Relaxed structures from a DFT study of these cases:
- a Si dangling bond (backed by one Ge, one O and one Si) with added F near the interface of HfO2/SiO2 on Si0.75Ge0.25(001) strained to Si
- a Si dangling bond (backed by one Ge, one O and one Si) near the interface of HfO2/SiO2 on Si0.75Ge0.25(001) strained to Si

They can include metastable forms and reference structures, such as a clean host or a free molecule. Learned potentials proposed many of the starting structures, and made any amorphous part.

A periodic cell (FGe22H4Hf33O130Si100, net moment 1 μB), relaxed in r2SCAN:
290
Lattice="10.8885 0 0 0 10.8885 0 1.0626 -0.3853 38.1647" pbc="T T T"
O 2.837 2.779 0.07
O 8.311 8.148 0.118
Si 4.041 3.881 0.211
Si 9.473 9.287 0.19
Si 1.589 1.763 0.319
Si 1.998 7.07 0.281
Si 4.069 9.402 0.259
Si 7.199 6.998 0.388
Si 7.499 1.816 0.473
Si 9.142 3.585 0.468
Ge 2.823 0.064 1.527
Si 0.248 8.157 1.485
Si 8.51 0.07 1.629
Si 5.675 2.795 1.589
Si 3.059 5.519 1.633
Ge 5.587 8.204 1.622
Ge 8.297 5.401 1.714
Ge 0.06 2.771 1.76
Si 4.29 1.394 2.905
Si 9.805 6.804 2.926
Ge 1.554 4.219 2.99
Si 1.516 9.538 2.965
Ge 7.023 9.629 2.959
Si 6.905 4.113 3.119
Si 4.328 6.826 3.093
Si 9.757 1.313 3.172
Si 5.612 0.075 4.349
Ge 2.937 2.74 4.349
Ge 8.411 8.166 4.332
Si 8.333 2.736 4.429
Si 0.177 5.519 4.412
Si 2.907 8.216 4.372
Si 0.253 -0.026 4.468
Si 5.641 5.495 4.499
Si 1.518 6.874 5.73
Si 4.274 9.611 5.742
Si 1.581 1.386 5.797
Si 6.965 1.384 5.753
Si 4.229 4.123 5.777
Si 9.727 4.115 5.781
Si 7.04 6.876 5.81
Si 9.733 9.536 5.76
Ge 8.358 0.021 7.137
Si 5.665 8.318 7.141
Si 2.952 0.063 7.172
Si 0.199 2.74 7.162
Ge 5.61 2.731 7.162
Ge 2.795 5.486 7.15
Si 8.406 5.485 7.182
Ge 11.054 8.173 7.177
F 5.509 5.646 7.349
Si 4.473 6.676 8.378
Si 9.762 1.35 8.52
Ge 1.613 9.532 8.545
Si 4.294 1.375 8.592
Si 1.509 4.102 8.566
Ge 7.034 4.091 8.595
Si 9.725 6.804 8.603
Si 7.016 9.578 8.576
Si 11.063 -0.024 9.92
Si 2.951 2.803 9.91
Ge 3.044 8.083 9.901
Si 8.352 8.184 9.95
Si 5.684 0.037 9.96
Ge 8.396 2.655 9.992
Si 11.089 5.457 9.975
Si 5.653 5.444 10.057
Si 1.566 1.388 11.135
Si 9.713 4.106 11.307
Si 1.588 6.815 11.32
Si 7.004 6.833 11.336
Si 4.366 9.525 11.272
Si 7.007 1.328 11.426
Si 4.305 4.092 11.411
Si 9.7 9.531 11.361
Ge 2.963 0.086 12.521
Ge 11.076 2.649 12.573
Si 2.968 5.529 12.73
Ge 8.35 5.464 12.737
Si 11.105 8.167 12.693
Si 8.342 -0.041 12.825
Si 5.666 2.712 12.802
Ge 5.685 8.199 12.78
Ge 1.569 4.064 13.918
Si 1.647 9.584 13.89
Si 4.291 1.304 14.098
Si 9.775 1.31 14.08
Si 9.763 6.84 14.108
Si 6.986 4.092 14.189
Si 4.238 6.904 14.201
Ge 7.039 9.517 14.385
Si 0.548 0.163 15.323
Si 2.645 2.485 15.256
Si 8.717 2.957 15.348
Si 10.928 5.198 15.271
Si 3.256 8.755 15.377
Si 5.055 10.405 15.438
Si 5.84 5.75 15.471
Si 8.257 7.819 15.651
O 1.57 1.362 15.77
O 9.821 4.089 15.831
O 7.069 6.734 15.913
H 0.812 5.801 16.377
O 3.079 3.282 16.602
O 8.179 2.176 16.681
O 11.185 10.226 16.724
H 5.284 -0.046 16.846
O 2.468 8.628 16.845
O 5.106 5.404 16.887
O 8.9 8.063 17.146
Si 1.271 9.344 17.701
Si 2.598 3.362 18.144
O 6.477 3.546 18.055
Si 7.857 2.705 18.177
O 10.032 5.89 18.176
O 1.07 3.953 18.25
Si 5.312 4.643 18.29
Si 9.786 7.479 18.382
O 11.218 8.232 18.405
O 9.227 3.449 18.675
O 2.69 1.884 18.766
O 3.829 4.206 18.814
Si 10.505 4.47 18.825
O 1.958 10.249 18.853
O 7.437 1.491 19.133
O 5.948 5.57 19.458
Si 2.063 0.74 19.7
O 8.997 7.718 19.807
O 0.56 1.264 20.057
O 6.66 10.059 20.147
Si 7.524 0.535 20.419
O 10.731 4.721 20.395
O 9.12 0.247 20.602
Si 6.382 5.179 20.971
O 2.92 0.55 21.05
Si 10.382 1.022 21.221
O 7.826 4.521 21.242
Si 9.19 7.979 21.399
Hf 5.992 8.789 21.478
O 5.278 4.146 21.597
O 6.378 6.651 21.676
O 7.068 1.2 21.811
O 3.243 5.743 21.824
O 10.36 8.945 21.75
Hf 9.71 4.451 21.997
O 4.139 8.217 22.04
O 10.022 2.405 22.065
O 7.85 8.561 22.224
O 2.846 3.126 22.328
O 9.319 6.57 22.253
O 1.54 7.684 22.312
Si 3.881 4.351 22.352
O 11.035 0.269 22.502
Si 3.004 7.172 22.53
O 5.382 10.266 22.739
Hf 3.141 1.02 22.958
O 11.285 4.803 23.309
Hf 0.685 9.222 23.289
Hf 7.574 6.626 23.499
O 2.576 9.939 23.456
Hf 6.57 0.837 23.699
O 4.897 1.949 23.746
O 1.581 1.801 23.898
O 3.832 4.587 24.01
O 6.461 4.996 23.978
Hf 10.425 1.526 24.123
O 8.852 4.851 24.115
O 8.399 1.969 24.168
O 3.338 7.194 24.205
O 5.871 7.605 24.201
Hf 1.837 3.816 24.335
Hf 4.429 9.18 24.288
O 11.454 7.815 24.822
Hf 10.421 6.021 24.895
O 10.625 10.586 24.895
O 8.723 7.443 24.95
Hf 5.03 5.911 25.142
O 6.21 10.135 25.053
O 3.707 0.327 25.214
Hf 7.493 3.594 25.171
O 10.99 3.063 25.418
O 1.372 5.468 25.628
O 6.572 1.658 25.708
Hf 4.534 2.189 25.882
O 2.708 2.998 26.059
O 5.579 4 26.088
Hf 2.147 7.305 26.169
O 3.706 8.761 26.189
O 6.691 6.259 26.478
O 3.751 6.011 26.666
O 8.59 9.758 26.682
O 9.781 5.982 26.769
Hf 6.806 -0.257 26.918
Hf 8.287 7.576 26.943
Hf 10.509 10.405 26.949
O 1.443 0.762 27.004
O 1.27 9.107 27.025
O 7.987 3.746 27.062
Hf 3.008 10.462 27.06
O 9.912 1.439 27.187
Hf 0.928 2.702 27.315
O 4.681 0.875 27.509
O 6.481 8.801 27.712
Hf 6.5 4.903 28.047
O 1.936 6.891 28.228
O 9.963 7.936 28.175
O 7.256 1.12 28.35
O 10.379 3.9 28.358
Hf 8.866 2.482 28.532
O 2.23 3.778 28.475
O 4.893 3.655 28.606
Hf 3.369 5.458 28.649
O 8.012 6.161 28.704
Hf 9.945 5.841 28.907
O 5.214 6.374 29.004
O 2.759 9.71 29.021
O 10.608 10.322 29.031
Hf 0.824 8.5 29.133
Hf 5.587 1.868 29.359
O 0.912 1.854 29.499
Hf 5.753 8.314 29.543
O 7.288 3.458 29.556
O 5.399 10.472 29.814
O 3.717 1.495 30.049
O 11.058 6.925 30.268
O 9.267 1.871 30.428
Hf 2.344 2.956 30.355
O 2.894 5.099 30.535
O 7.371 8.194 30.517
Hf 10.887 0.479 30.74
Hf 3.595 10.351 30.673
O 9.524 4.658 30.885
O 4.387 8.457 31.039
O 0.908 9.351 31.041
O 5.837 2.495 31.389
Hf 7.916 3.234 31.546
O 1.934 0.847 31.753
O 1.038 3.677 31.803
Si 10.56 4.495 32.104
Si 7.697 8.394 32.086
O 3.485 3.367 32.224
O 7.056 4.921 32.213
Hf 11.15 7.858 32.293
O 9.866 0.083 32.429
O 2.377 7.201 32.41
O 9.157 7.832 32.354
O 7.447 9.942 32.457
Hf 2.497 5.173 32.61
Si 4.818 2.59 32.664
O 7.789 1.695 32.778
O 11.218 5.803 32.774
O 6.483 7.581 32.899
O 3.198 9.827 32.85
O 4.25 1.105 33.035
Si 8.391 0.235 33.07
Si 2.736 0.466 33.141
O 4.707 5.932 33.087
Hf 4.038 7.94 33.109
O 9.733 3.579 33.201
Si 6.357 5.928 33.231
O 5.429 3.313 33.992
O 11.185 8.719 34.079
O 1.91 0.772 34.458
O 2.42 5.18 34.571
O 7.171 5.828 34.642
O 8.241 0.053 34.693
Si 9.958 3.427 34.863
O 3.398 7.594 34.965
O 11.488 2.879 35.192
O 8.768 2.497 35.402
O 9.62 4.907 35.406
O 9.244 7.465 35.38
O 3.47 2.54 35.467
Si 5.097 2.795 35.52
Si 10.742 8.134 35.509
Si 1.938 1.96 35.572
Si 8.473 6.056 35.599
Si 2.419 6.434 35.59
Si 7.786 1.23 35.702
O 6.174 1.561 35.659
O 11.802 6.968 35.87
O 5.428 3.796 36.766
O 10.802 9.212 36.755
O 1.842 1.277 37.038
O 2.828 5.86 37.059
O 7.855 5.991 37.099
O 8.113 0.763 37.204
H 5.779 9.593 37.216
H 10.711 3.633 37.317
O 4.031 7.905 37.949

A periodic cell (FGe22H4Hf33O130Si100, net moment 1 μB), relaxed in r2SCAN:
290
Lattice="10.8885 0 0 0 10.8885 0 1.0626 -0.3853 38.1647" pbc="T T T"
O 2.837 2.791 0.059
O 8.305 8.153 0.106
Si 4.043 3.891 0.203
Si 9.469 9.29 0.183
Si 1.59 1.773 0.312
Si 1.997 7.08 0.28
Si 4.063 9.412 0.26
Si 7.188 7.007 0.377
Si 7.5 1.819 0.475
Si 9.14 3.587 0.468
Ge 2.82 0.079 1.518
Si 0.241 8.163 1.478
Si 8.514 0.07 1.625
Si 5.674 2.807 1.582
Si 3.065 5.529 1.626
Ge 5.582 8.21 1.615
Ge 8.277 5.407 1.695
Ge 0.063 2.773 1.754
Si 4.286 1.415 2.896
Si 9.777 6.813 2.905
Ge 1.548 4.238 2.981
Si 1.515 9.547 2.952
Ge 7.01 9.645 2.954
Si 6.914 4.11 3.121
Si 4.331 6.831 3.093
Si 9.764 1.313 3.167
Si 5.596 0.092 4.329
Ge 2.93 2.76 4.333
Si 2.905 8.222 4.347
Ge 8.403 8.184 4.317
Si 8.341 2.731 4.421
Si 0.143 5.529 4.375
Si 0.26 -0.022 4.464
Si 5.653 5.499 4.497
Si 6.962 1.389 5.742
Si 1.495 6.879 5.674
Si 4.284 9.592 5.727
Si 1.6 1.393 5.796
Si 4.263 4.123 5.763
Si 9.733 4.111 5.774
Si 7.066 6.843 5.801
Si 9.731 9.539 5.761
Ge 2.814 5.482 7.036
Ge 8.352 0.025 7.129
Ge 5.597 2.731 7.146
Si 5.708 8.271 7.075
Si 2.967 0.054 7.157
Si 0.225 2.755 7.159
Si 8.422 5.492 7.171
Ge 11.062 8.17 7.157
Si 3.888 7.291 8.087
Si 9.739 1.391 8.52
Ge 7.043 4.09 8.531
Ge 1.511 9.639 8.537
Si 4.296 1.369 8.589
Si 1.569 4.124 8.552
Si 9.739 6.81 8.599
Si 7.02 9.545 8.563
F 4.671 6.028 9.36
Si 5.698 0.028 9.939
Si 11.003 0.039 9.938
Si 2.974 2.792 9.915
Si 8.372 8.179 9.944
Ge 8.381 2.688 9.975
Si 11.111 5.455 9.953
Ge 2.885 8.275 9.978
Si 5.864 5.204 10.229
Si 1.574 1.394 11.153
Si 9.733 4.108 11.302
Si 1.589 6.795 11.337
Si 4.387 9.562 11.301
Si 7.021 1.314 11.421
Si 7.063 6.83 11.368
Si 9.705 9.527 11.374
Si 4.343 3.97 11.5
Ge 2.987 0.103 12.54
Ge 11.078 2.649 12.568
Si 3.01 5.509 12.713
Si 11.118 8.159 12.701
Si 8.35 -0.053 12.824
Ge 8.4 5.453 12.76
Ge 5.682 8.173 12.769
Si 5.706 2.631 12.878
Ge 1.586 4.06 13.904
Si 1.661 9.585 13.892
Si 9.78 1.304 14.082
Si 9.789 6.842 14.14
Si 4.3 1.274 14.169
Si 7.018 4.08 14.206
Si 4.246 6.883 14.206
Ge 7.038 9.501 14.376
Si 0.553 0.16 15.318
Si 2.646 2.486 15.266
Si 10.963 5.195 15.282
Si 8.747 2.953 15.359
Si 3.252 8.729 15.38
Si 5.851 5.736 15.472
Si 5.057 10.353 15.469
Si 8.261 7.816 15.654
O 1.56 1.37 15.774
O 9.864 4.075 15.84
O 7.074 6.728 15.911
H 0.855 5.783 16.39
O 3.058 3.304 16.606
O 8.203 2.174 16.69
O 11.188 10.22 16.719
O 2.455 8.601 16.843
H 5.304 -0.129 16.882
O 5.112 5.395 16.886
O 8.891 8.07 17.154
Si 1.269 9.338 17.698
O 6.48 3.538 18.048
Si 7.864 2.704 18.182
Si 2.595 3.368 18.153
O 10.031 5.895 18.17
O 1.07 3.959 18.271
Si 5.317 4.637 18.29
Si 9.78 7.483 18.386
O 11.21 8.238 18.413
O 9.226 3.456 18.686
O 2.69 1.885 18.762
O 3.834 4.203 18.818
Si 10.502 4.48 18.832
O 1.969 10.246 18.84
O 7.441 1.49 19.135
O 5.956 5.563 19.456
Si 2.066 0.735 19.693
O 8.991 7.715 19.811
O 0.561 1.254 20.05
O 6.661 10.056 20.147
Si 7.526 0.531 20.42
O 10.724 4.742 20.401
O 9.122 0.242 20.602
O 2.922 0.547 21.045
Si 6.383 5.177 20.973
Si 10.385 1.018 21.217
O 7.825 4.518 21.248
Si 9.188 7.978 21.403
Hf 5.991 8.787 21.479
O 5.276 4.145 21.596
O 6.378 6.65 21.675
O 7.07 1.197 21.811
O 3.242 5.742 21.823
O 10.358 8.943 21.75
Hf 9.708 4.45 22.001
O 4.138 8.215 22.036
O 10.027 2.404 22.058
O 7.848 8.561 22.227
O 2.845 3.124 22.324
O 9.317 6.569 22.257
O 1.54 7.683 22.31
Si 3.88 4.35 22.35
O 11.038 0.268 22.499
Si 3.004 7.171 22.528
O 5.38 10.266 22.738
Hf 3.141 1.018 22.954
O 11.284 4.802 23.31
Hf 0.685 9.22 23.288
Hf 7.573 6.626 23.502
O 2.576 9.938 23.453
Hf 6.57 0.836 23.698
O 4.896 1.947 23.743
O 1.582 1.8 23.896
O 3.83 4.585 24.008
O 6.46 4.995 23.977
Hf 10.427 1.525 24.12
O 8.851 4.851 24.116
O 8.4 1.97 24.164
O 3.337 7.193 24.203
O 5.869 7.605 24.2
Hf 1.837 3.814 24.334
Hf 4.428 9.181 24.288
O 11.454 7.814 24.82
Hf 10.421 6.021 24.895
O 10.623 10.586 24.892
O 8.722 7.443 24.951
Hf 5.028 5.91 25.14
O 6.21 10.134 25.051
O 3.706 0.326 25.212
Hf 7.493 3.593 25.17
O 10.99 3.061 25.416
O 1.371 5.467 25.628
O 6.572 1.658 25.706
Hf 4.533 2.188 25.879
O 2.708 2.997 26.059
O 5.578 3.999 26.087
Hf 2.147 7.304 26.169
O 3.705 8.761 26.189
O 6.69 6.259 26.477
O 3.75 6.011 26.664
O 8.589 9.758 26.681
O 9.78 5.982 26.768
Hf 6.805 -0.257 26.917
Hf 8.286 7.576 26.944
Hf 10.508 10.406 26.947
O 1.442 0.762 27.002
O 1.269 9.107 27.024
O 7.986 3.746 27.06
Hf 3.006 10.463 27.059
O 9.91 1.439 27.185
Hf 0.927 2.702 27.315
O 4.68 0.876 27.506
O 6.48 8.801 27.71
Hf 6.499 4.904 28.047
O 1.936 6.893 28.227
O 9.962 7.936 28.174
O 7.255 1.12 28.348
O 10.378 3.901 28.356
Hf 8.865 2.483 28.53
O 2.229 3.779 28.474
O 4.892 3.657 28.606
Hf 3.369 5.458 28.648
O 8.011 6.162 28.703
Hf 9.943 5.842 28.906
O 5.214 6.375 29.003
O 2.757 9.712 29.019
O 10.606 10.323 29.029
Hf 0.823 8.5 29.131
Hf 5.585 1.869 29.357
O 0.91 1.855 29.497
Hf 5.751 8.316 29.541
O 7.287 3.458 29.553
O 5.397 10.473 29.811
O 3.715 1.497 30.046
O 11.057 6.926 30.266
O 9.266 1.872 30.426
Hf 2.341 2.957 30.354
O 2.891 5.1 30.533
O 7.371 8.2 30.513
Hf 10.886 0.479 30.738
Hf 3.594 10.353 30.671
O 9.523 4.66 30.882
O 4.385 8.459 31.036
O 0.906 9.352 31.038
O 5.836 2.495 31.385
Hf 7.914 3.235 31.544
O 1.933 0.849 31.75
O 1.036 3.677 31.803
Si 10.559 4.496 32.103
Si 7.695 8.397 32.084
O 3.484 3.368 32.222
O 7.052 4.923 32.203
Hf 11.148 7.859 32.291
O 9.864 0.085 32.428
O 2.375 7.202 32.407
O 9.155 7.833 32.351
O 7.446 9.944 32.458
Hf 2.496 5.174 32.609
Si 4.817 2.591 32.66
O 7.788 1.697 32.776
O 11.217 5.804 32.773
O 3.196 9.828 32.848
O 6.479 7.583 32.893
O 4.249 1.106 33.031
Si 8.39 0.238 33.07
Si 2.734 0.467 33.138
O 4.704 5.933 33.082
Hf 4.037 7.942 33.107
O 9.729 3.583 33.199
Si 6.354 5.929 33.222
O 5.43 3.315 33.987
O 11.186 8.721 34.075
O 1.908 0.777 34.453
O 2.42 5.183 34.571
O 7.171 5.829 34.631
O 8.24 0.056 34.694
Si 9.956 3.431 34.861
O 3.398 7.597 34.962
O 11.486 2.884 35.188
O 8.767 2.501 35.401
O 9.617 4.91 35.405
O 9.243 7.468 35.372
O 3.469 2.545 35.46
Si 5.096 2.8 35.516
Si 10.741 8.137 35.504
Si 1.937 1.966 35.568
Si 8.469 6.061 35.591
Si 2.42 6.437 35.589
Si 7.784 1.234 35.702
O 6.172 1.565 35.658
O 11.801 6.971 35.867
O 10.8 9.216 36.748
O 5.429 3.805 36.758
O 1.841 1.284 37.033
O 2.83 5.867 37.058
O 7.843 6.002 37.087
O 8.11 0.768 37.205
H 5.782 9.599 37.219
H 10.709 3.633 37.317
O 4.018 7.923 37.944

A periodic cell (FGe22H4Hf33O130Si100, charge -1), relaxed in r2SCAN:
290
Lattice="10.8885 0 0 0 10.8885 0 1.0626 -0.3853 38.1647" pbc="T T T"
O 2.831 2.753 0.038
O 8.291 8.13 0.082
Si 4.036 3.849 0.226
Si 4.053 9.34 0.24
Si 9.459 9.263 0.199
Si 1.577 1.748 0.317
Si 1.979 7.023 0.294
Si 7.17 6.991 0.385
Si 7.499 1.792 0.486
Si 9.133 3.557 0.474
Ge 2.794 0.006 1.462
Si 0.226 8.13 1.484
Si 8.505 0.042 1.643
Si 5.667 2.751 1.596
Si 3.049 5.482 1.644
Ge 5.576 8.191 1.64
Ge 8.245 5.373 1.681
Ge 0.062 2.76 1.763
Si 4.294 1.28 2.843
Si 9.749 6.767 2.897
Ge 1.55 4.196 3.024
Si 1.505 9.521 2.952
Ge 7.015 9.611 2.988
Si 6.884 4.093 3.127
Si 4.315 6.803 3.105
Si 9.754 1.3 3.178
Ge 2.957 2.629 4.262
Ge 8.397 8.136 4.337
Si 5.601 0.044 4.369
Si 8.325 2.73 4.43
Si 0.15 5.532 4.396
Si 2.897 8.212 4.359
Si 5.614 5.462 4.519
Si 0.251 10.84 4.468
Si 4.232 4.009 5.699
Si 1.503 6.895 5.696
Si 1.583 1.375 5.795
Si 6.957 1.386 5.766
Si 9.734 4.104 5.779
Si 7.025 6.823 5.828
Si 9.733 9.511 5.773
Si 4.278 9.553 5.774
Ge 2.124 4.752 6.436
Ge 8.345 0 7.125
Si 2.968 0.058 7.163
Si 11.074 2.718 7.16
Ge 5.604 2.755 7.153
Si 8.409 5.481 7.17
Si 5.702 8.25 7.167
Ge 11.079 8.166 7.175
F 3.824 5.809 7.925
Si 9.721 1.342 8.514
Ge 1.588 9.578 8.547
Si 4.298 1.391 8.591
Si 1.482 4.047 8.593
Ge 7.004 4.149 8.562
Si 9.738 6.807 8.6
Si 7.039 9.564 8.582
Si 4.565 6.976 8.764
Si 11.058 0.02 9.915
Si 5.705 0.054 9.941
Ge 8.373 2.703 9.946
Si 2.97 2.831 9.916
Si 11.113 5.454 9.96
Ge 2.975 8.213 9.997
Si 8.405 8.21 9.957
Si 5.786 5.515 10.095
Si 1.591 1.414 11.138
Si 9.722 4.123 11.291
Si 1.582 6.81 11.344
Si 4.402 9.593 11.32
Si 7.019 1.364 11.41
Si 4.345 4.144 11.382
Si 7.112 6.875 11.399
Si 9.738 9.564 11.372
Ge 2.982 0.13 12.537
Ge 11.083 2.668 12.546
Si 3.001 5.548 12.727
Si 11.127 8.19 12.707
Si 8.361 -0.005 12.811
Si 5.686 2.749 12.786
Ge 8.419 5.48 12.769
Ge 5.717 8.22 12.783
Ge 1.583 4.078 13.897
Si 1.677 9.607 13.899
Si 9.796 1.336 14.079
Si 4.314 1.35 14.107
Si 9.81 6.864 14.148
Si 7.017 4.115 14.191
Si 4.265 6.927 14.206
Ge 7.063 9.552 14.383
Si 2.656 2.51 15.249
Si 0.568 0.186 15.315
Si 8.744 2.981 15.345
Si 10.968 5.21 15.285
Si 3.285 8.781 15.379
Si 5.076 10.436 15.436
Si 5.868 5.771 15.464
Si 8.274 7.85 15.65
O 1.589 1.383 15.781
O 9.854 4.104 15.851
O 7.085 6.765 15.926
H 0.869 5.774 16.401
O 3.073 3.318 16.601
O 8.198 2.203 16.685
O 11.202 10.251 16.727
H 5.302 -0.02 16.847
O 5.136 5.412 16.885
O 2.491 8.649 16.854
O 8.905 8.096 17.16
Si 1.287 9.364 17.692
Si 2.604 3.386 18.14
O 6.479 3.545 18.087
Si 7.87 2.719 18.177
O 10.043 5.915 18.184
O 1.077 3.97 18.274
Si 5.322 4.656 18.286
Si 9.798 7.507 18.379
O 11.231 8.256 18.409
O 9.229 3.473 18.693
O 2.701 1.909 18.771
O 3.836 4.229 18.816
Si 10.509 4.494 18.826
O 1.969 10.266 18.858
O 7.469 1.493 19.132
O 5.954 5.585 19.462
Si 2.072 0.759 19.693
O 9.013 7.736 19.815
O 0.569 1.281 20.059
O 6.672 10.069 20.152
Si 7.538 0.544 20.42
O 10.73 4.746 20.402
O 9.131 0.25 20.623
O 2.927 0.569 21.05
Si 6.382 5.188 20.972
Si 10.396 1.032 21.224
O 7.824 4.532 21.258
Si 9.194 7.988 21.405
Hf 5.996 8.795 21.473
O 5.276 4.155 21.6
O 6.375 6.658 21.683
O 7.072 1.211 21.81
O 3.242 5.755 21.827
O 10.353 8.958 21.777
Hf 9.713 4.461 21.996
O 4.143 8.227 22.049
O 10.03 2.414 22.072
O 7.848 8.565 22.228
O 2.841 3.138 22.331
O 9.322 6.579 22.261
O 1.543 7.697 22.316
Si 3.879 4.362 22.353
O 11.058 0.283 22.504
Si 3.006 7.182 22.534
O 5.392 10.27 22.739
Hf 3.139 1.03 22.955
O 11.285 4.812 23.316
Hf 0.69 9.234 23.298
Hf 7.574 6.63 23.501
O 2.584 9.949 23.458
Hf 6.572 0.845 23.696
O 4.897 1.953 23.745
O 1.586 1.812 23.907
O 3.831 4.596 24.012
O 6.461 5.001 23.982
Hf 10.429 1.536 24.124
O 8.851 4.859 24.122
O 8.402 1.975 24.17
O 3.338 7.202 24.209
O 5.872 7.609 24.21
Hf 1.839 3.825 24.341
Hf 4.435 9.188 24.288
O 11.455 7.823 24.827
Hf 10.42 6.029 24.899
O 10.624 10.594 24.895
O 8.721 7.449 24.955
Hf 5.031 5.916 25.146
O 6.214 10.142 25.052
O 3.71 0.333 25.221
Hf 7.494 3.6 25.174
O 10.99 3.068 25.422
O 1.371 5.475 25.634
O 6.573 1.664 25.708
Hf 4.534 2.191 25.884
O 2.71 3.005 26.064
O 5.579 4.004 26.09
Hf 2.15 7.311 26.174
O 3.708 8.768 26.192
O 6.69 6.263 26.484
O 3.751 6.016 26.667
O 8.59 9.762 26.686
O 9.78 5.988 26.772
Hf 6.806 -0.252 26.919
Hf 8.286 7.579 26.949
O 1.444 0.766 27.002
O 1.271 9.112 27.029
Hf 10.509 10.41 26.952
O 7.987 3.75 27.065
Hf 3.009 10.467 27.067
O 9.91 1.442 27.189
Hf 0.927 2.705 27.321
O 4.684 0.879 27.512
O 6.476 8.809 27.714
Hf 6.499 4.906 28.053
O 1.942 6.9 28.232
O 9.961 7.939 28.179
O 7.256 1.124 28.351
O 10.378 3.904 28.358
Hf 8.866 2.486 28.537
O 2.228 3.782 28.476
O 4.892 3.66 28.608
Hf 3.369 5.459 28.653
O 8.01 6.165 28.707
Hf 9.942 5.843 28.914
O 5.213 6.378 29.006
O 2.758 9.719 29.028
O 10.606 10.326 29.03
Hf 0.822 8.502 29.139
Hf 5.585 1.871 29.365
O 0.908 1.857 29.495
Hf 5.742 8.321 29.546
O 7.286 3.459 29.557
O 5.398 10.482 29.821
O 3.711 1.501 30.043
O 11.06 6.923 30.265
O 9.267 1.875 30.428
Hf 2.337 2.959 30.358
O 2.889 5.098 30.533
O 7.362 8.196 30.513
Hf 10.884 0.48 30.743
Hf 3.595 10.359 30.683
O 9.519 4.663 30.881
O 4.381 8.464 31.042
O 0.895 9.351 31.043
O 5.829 2.499 31.388
Hf 7.91 3.237 31.553
O 1.928 0.847 31.747
O 1.028 3.677 31.802
Si 10.551 4.496 32.107
Si 7.688 8.391 32.085
O 3.477 3.366 32.223
O 7.037 4.925 32.194
O 9.148 7.827 32.341
Hf 11.142 7.861 32.306
O 9.857 0.082 32.424
O 2.367 7.202 32.41
O 7.441 9.939 32.453
Hf 2.49 5.173 32.616
Si 4.81 2.59 32.667
O 7.78 1.689 32.765
O 11.21 5.804 32.772
O 6.47 7.581 32.893
O 3.182 9.825 32.853
O 4.241 1.097 33.013
Si 8.383 0.233 33.072
Si 2.724 0.466 33.142
O 4.693 5.932 33.077
Hf 4.022 7.939 33.127
O 9.713 3.585 33.197
Si 6.343 5.926 33.223
O 5.422 3.307 33.994
O 11.167 8.725 34.079
O 1.893 0.778 34.449
O 2.41 5.171 34.566
O 7.159 5.821 34.624
O 8.232 0.049 34.689
Si 9.941 3.428 34.869
O 3.382 7.574 34.968
O 11.476 2.883 35.173
O 3.459 2.535 35.446
O 8.751 2.49 35.387
O 9.597 4.907 35.404
O 9.226 7.463 35.354
Si 5.088 2.786 35.529
Si 10.722 8.133 35.513
O 6.162 1.546 35.646
Si 1.924 1.964 35.573
Si 8.45 6.06 35.599
Si 2.398 6.414 35.603
Si 7.775 1.221 35.71
O 11.779 6.956 35.843
O 5.426 3.781 36.771
O 10.789 9.202 36.755
O 1.821 1.279 37.028
O 2.78 5.821 37.062
O 7.81 6.008 37.081
O 8.107 0.752 37.202
H 5.78 9.511 37.193
H 10.687 3.588 37.309
O 4.041 7.818 37.921
